Relaxed structures: Fm-3m RbI(100) on Pm-3m SrTiO3(110)

5 cells of RbI(100) on 6 of SrTiO3(110), with [031] along [1-10]; the film is strained by +1.2% and −4.6% in the plane and +0.4% along its normal. The learned potential PET-MAD placed the film on the substrate, for up to three pairs of terminations. DFT then relaxed up to 6 Å on each side of the interface, with the rest of the substrate held and the rest of the film rigid, and the same atoms of each slab alone.

The interface (25 I, 126 O, 25 Rb, 42 Sr and 42 Ti atoms), relaxed in r2SCAN+rVV10:
260
Lattice="0 11.0365 0 -11.7059 0 0 0 0 50.4" pbc="T T F"
O -9.752 4.438 7.202
O -5.85 4.438 7.202
O -1.948 4.438 7.202
O -9.752 9.956 7.202
O -5.85 9.956 7.202
O -1.948 9.956 7.202
O -11.704 2.602 8.107
O -7.802 2.602 8.107
O -3.9 2.602 8.107
O -11.704 8.12 8.107
O -7.802 8.12 8.107
O -3.9 8.12 8.107
Ti -9.754 3.034 8.23
Ti -5.852 3.034 8.23
Ti -1.95 3.034 8.23
Ti -9.754 8.552 8.23
Ti -5.852 8.552 8.23
Ti -1.95 8.552 8.23
Sr -11.704 0.075 8.284
Sr -7.802 0.075 8.284
Sr -3.901 0.075 8.284
Sr -11.704 5.593 8.284
Sr -7.802 5.593 8.284
Sr -3.901 5.593 8.284
O -9.754 1.203 9.52
O -5.852 1.203 9.52
O -1.95 1.203 9.52
O -9.754 6.721 9.52
O -5.852 6.721 9.52
O -1.95 6.721 9.52
O -9.755 3.964 9.78
O -5.854 3.964 9.78
O -1.952 3.964 9.78
O -9.755 9.482 9.78
O -5.854 9.482 9.78
O -1.952 9.482 9.78
Ti -9.753 0.065 11.008
Ti -5.851 0.065 11.008
Ti -1.949 0.065 11.008
O -7.804 5.502 11.015
O -3.902 5.502 11.015
O 0 5.502 11.015
Ti -9.753 5.583 11.008
Ti -5.851 5.583 11.008
Ti -1.949 5.583 11.008
O -7.804 11.02 11.015
O -3.902 11.02 11.015
O 0 11.02 11.015
Sr -11.705 2.793 11.054
Sr -7.803 2.793 11.054
Sr -3.901 2.793 11.054
Sr -11.705 8.312 11.054
Sr -7.803 8.312 11.054
Sr -3.901 8.312 11.054
O -9.755 1.38 12.4
O -5.853 1.38 12.4
O -1.951 1.38 12.4
O -9.755 4.139 12.4
O -5.853 4.139 12.4
O -1.951 4.139 12.4
O -9.755 6.898 12.4
O -5.853 6.898 12.4
O -1.951 6.898 12.4
O -9.755 9.657 12.4
O -5.853 9.657 12.4
O -1.951 9.657 12.4
Sr -7.804 0 13.78
Sr -3.902 0 13.78
Sr 0 0 13.78
Ti -9.755 2.759 13.78
O -7.804 2.759 13.78
Ti -5.853 2.759 13.78
O -3.902 2.759 13.78
Ti -1.951 2.759 13.78
O 0 2.759 13.78
Sr -7.804 5.518 13.78
Sr -3.902 5.518 13.78
Sr 0 5.518 13.78
Ti -9.755 8.277 13.78
O -7.804 8.277 13.78
Ti -5.853 8.277 13.78
O -3.902 8.277 13.78
Ti -1.951 8.277 13.78
O 0 8.277 13.78
O -9.755 1.38 15.159
O -5.853 1.38 15.159
O -1.951 1.38 15.159
O -9.755 4.139 15.159
O -5.853 4.139 15.159
O -1.951 4.139 15.159
O -9.755 6.898 15.159
O -5.853 6.898 15.159
O -1.951 6.898 15.159
O -9.755 9.657 15.159
O -5.853 9.657 15.159
O -1.951 9.657 15.159
Ti -9.755 0 16.539
O -7.804 0 16.539
Ti -5.853 0 16.539
O -3.902 0 16.539
Ti -1.951 0 16.539
O 0 0 16.539
Sr -7.804 2.759 16.539
Sr -3.902 2.759 16.539
Sr 0 2.759 16.539
Ti -9.755 5.518 16.539
O -7.804 5.518 16.539
Ti -5.853 5.518 16.539
O -3.902 5.518 16.539
Ti -1.951 5.518 16.539
O 0 5.518 16.539
Sr -7.804 8.277 16.539
Sr -3.902 8.277 16.539
Sr 0 8.277 16.539
O -9.755 1.38 17.919
O -5.853 1.38 17.919
O -1.951 1.38 17.919
O -9.755 4.139 17.919
O -5.853 4.139 17.919
O -1.951 4.139 17.919
O -9.755 6.898 17.919
O -5.853 6.898 17.919
O -1.951 6.898 17.919
O -9.755 9.657 17.919
O -5.853 9.657 17.919
O -1.951 9.657 17.919
Sr -7.804 0 19.298
Sr -3.902 0 19.298
Sr 0 0 19.298
Ti -9.755 2.759 19.298
O -7.804 2.759 19.298
Ti -5.853 2.759 19.298
O -3.902 2.759 19.298
Ti -1.951 2.759 19.298
O 0 2.759 19.298
Sr -7.804 5.518 19.298
Sr -3.902 5.518 19.298
Sr 0 5.518 19.298
Ti -9.755 8.277 19.298
O -7.804 8.277 19.298
Ti -5.853 8.277 19.298
O -3.902 8.277 19.298
Ti -1.951 8.277 19.298
O 0 8.277 19.298
O -1.943 4.144 20.631
O -9.758 4.154 20.615
O -5.854 4.164 20.603
O -9.755 9.659 20.622
O -5.847 9.679 20.618
O -1.962 9.679 20.612
O -9.776 1.392 20.735
O -1.938 1.392 20.734
O -9.766 6.912 20.727
O -5.833 6.923 20.734
O -5.848 1.412 20.752
O -1.959 6.918 20.759
Sr -7.837 2.743 21.985
Sr -11.697 2.758 22.037
Sr -3.879 2.771 22.032
O -7.801 5.499 22.025
Sr -11.692 8.286 22.015
Sr -7.803 8.268 21.99
Sr -3.918 8.262 22.003
O -7.799 11.013 22.025
Ti -9.742 0.038 22.087
Ti -5.862 0.029 22.074
Ti -1.951 0.032 22.056
O -3.905 5.42 22.063
O -11.703 5.488 22.082
Ti -5.844 5.549 22.055
Ti -1.959 5.538 22.101
Ti -9.761 5.551 22.071
O -0.005 10.929 22.089
O -3.911 11.015 22.066
O -9.724 3.899 23.244
O -5.956 3.91 23.233
O -5.874 9.404 23.247
O -1.888 3.908 23.29
O -9.646 9.439 23.271
O -2.041 9.432 23.25
O -9.776 1.132 23.574
O -5.878 1.108 23.629
O -1.926 1.161 23.571
O -1.997 6.628 23.622
O -9.72 6.677 23.575
O -5.83 6.653 23.578
Ti -5.884 2.911 24.724
Sr -7.771 5.532 24.701
O -11.695 8.153 24.694
Sr -0.046 0.022 24.777
Sr -3.846 0.069 24.774
O -3.923 2.667 24.768
Ti -9.743 3.009 24.846
Sr -11.701 5.596 24.833
Ti -1.966 8.437 24.756
Ti -9.763 8.49 24.797
Ti -5.832 8.474 24.806
O -7.851 2.495 24.946
O -11.677 2.59 24.948
Ti -1.929 2.972 24.854
Sr -7.812 11.019 24.916
Sr -3.949 5.497 24.975
O -3.916 8.024 24.967
O -7.785 8.07 25.023
O -9.713 4.481 25.784
O -5.722 9.887 25.83
O -5.955 4.216 25.89
O -1.924 4.384 25.896
O -1.954 9.765 25.878
O -9.842 9.881 25.879
I -2.526 1.365 27.738
I -0.096 7.485 28.121
Rb -3.786 9.161 28.107
Rb -6.119 2.619 28.447
I -4.699 5.891 28.534
Rb -10.749 10.82 28.534
Rb -8.321 6.643 28.55
Rb -1.329 4.386 28.669
I -7.298 10.213 28.724
I -9.63 3.123 28.799
I -3.665 8.996 32.021
Rb -2.537 1.229 32.15
I -5.979 2.383 32.141
Rb -0.208 7.787 32.051
I -10.795 0.062 32.191
Rb -4.862 5.715 32.182
I -8.398 6.737 32.159
Rb -7.209 10.091 32.226
Rb -9.537 3.373 32.278
I -1.377 4.508 32.257
Rb -10.727 0.123 35.836
I -2.533 1.227 35.836
Rb -6.044 2.33 35.836
I -9.556 3.434 35.836
Rb -1.362 4.538 35.836
I -4.874 5.641 35.836
Rb -8.386 6.745 35.836
I -0.191 7.848 35.836
Rb -3.703 8.952 35.836
I -7.215 10.056 35.836
I -10.731 0.125 39.504
Rb -2.522 1.234 39.511
I -6.049 2.332 39.504
Rb -9.545 3.441 39.511
I -1.367 4.54 39.504
Rb -4.863 5.648 39.511
I -8.39 6.747 39.504
Rb -0.18 7.856 39.511
I -3.708 8.954 39.504
Rb -7.204 10.063 39.511
Rb -10.726 0.123 43.162
I -2.533 1.226 43.182
Rb -6.043 2.33 43.162
I -9.556 3.433 43.182
Rb -1.361 4.538 43.162
I -4.874 5.64 43.182
Rb -8.385 6.745 43.162
I -0.192 7.848 43.182
Rb -3.702 8.952 43.162
I -7.215 10.055 43.182

The strained slab of Fm-3m RbI(100) alone (25 I and 25 Rb atoms), relaxed in r2SCAN+rVV10:
50
Lattice="0 11.0365 0 -11.7059 0 0 0 0 28" pbc="T T F"
I -9.567 3.444 6.649
I -0.199 7.858 6.649
Rb -10.742 0.134 6.708
I -2.548 1.24 6.654
Rb -6.055 2.338 6.689
Rb -1.365 4.544 6.694
I -4.883 5.641 6.654
Rb -8.387 6.75 6.703
Rb -3.709 8.957 6.683
I -7.23 10.064 6.662
I -10.735 0.135 10.347
Rb -2.545 1.233 10.334
I -6.052 2.341 10.339
Rb -9.559 3.444 10.332
I -1.358 4.542 10.341
Rb -4.858 5.642 10.331
I -8.377 6.753 10.345
Rb -0.179 7.851 10.332
I -3.7 8.955 10.335
Rb -7.219 10.065 10.342
Rb -10.733 0.124 14.005
I -2.539 1.227 14.005
Rb -6.05 2.331 14.005
I -9.562 3.435 14.005
Rb -1.368 4.538 14.005
I -4.88 5.642 14.005
Rb -8.392 6.746 14.005
I -0.197 7.849 14.005
Rb -3.709 8.953 14.005
I -7.221 10.057 14.005
I -10.737 0.126 17.673
Rb -2.528 1.234 17.68
I -6.055 2.333 17.673
Rb -9.551 3.442 17.68
I -1.373 4.54 17.673
Rb -4.869 5.649 17.68
I -8.396 6.748 17.673
Rb -0.186 7.856 17.68
I -3.714 8.955 17.673
Rb -7.21 10.064 17.68
Rb -10.732 0.124 21.33
Rb -6.05 2.331 21.33
Rb -1.367 4.538 21.33
Rb -8.391 6.746 21.33
Rb -3.708 8.953 21.33
I -2.539 1.227 21.351
I -9.562 3.434 21.351
I -4.88 5.641 21.351
I -0.198 7.848 21.351
I -7.221 10.056 21.351
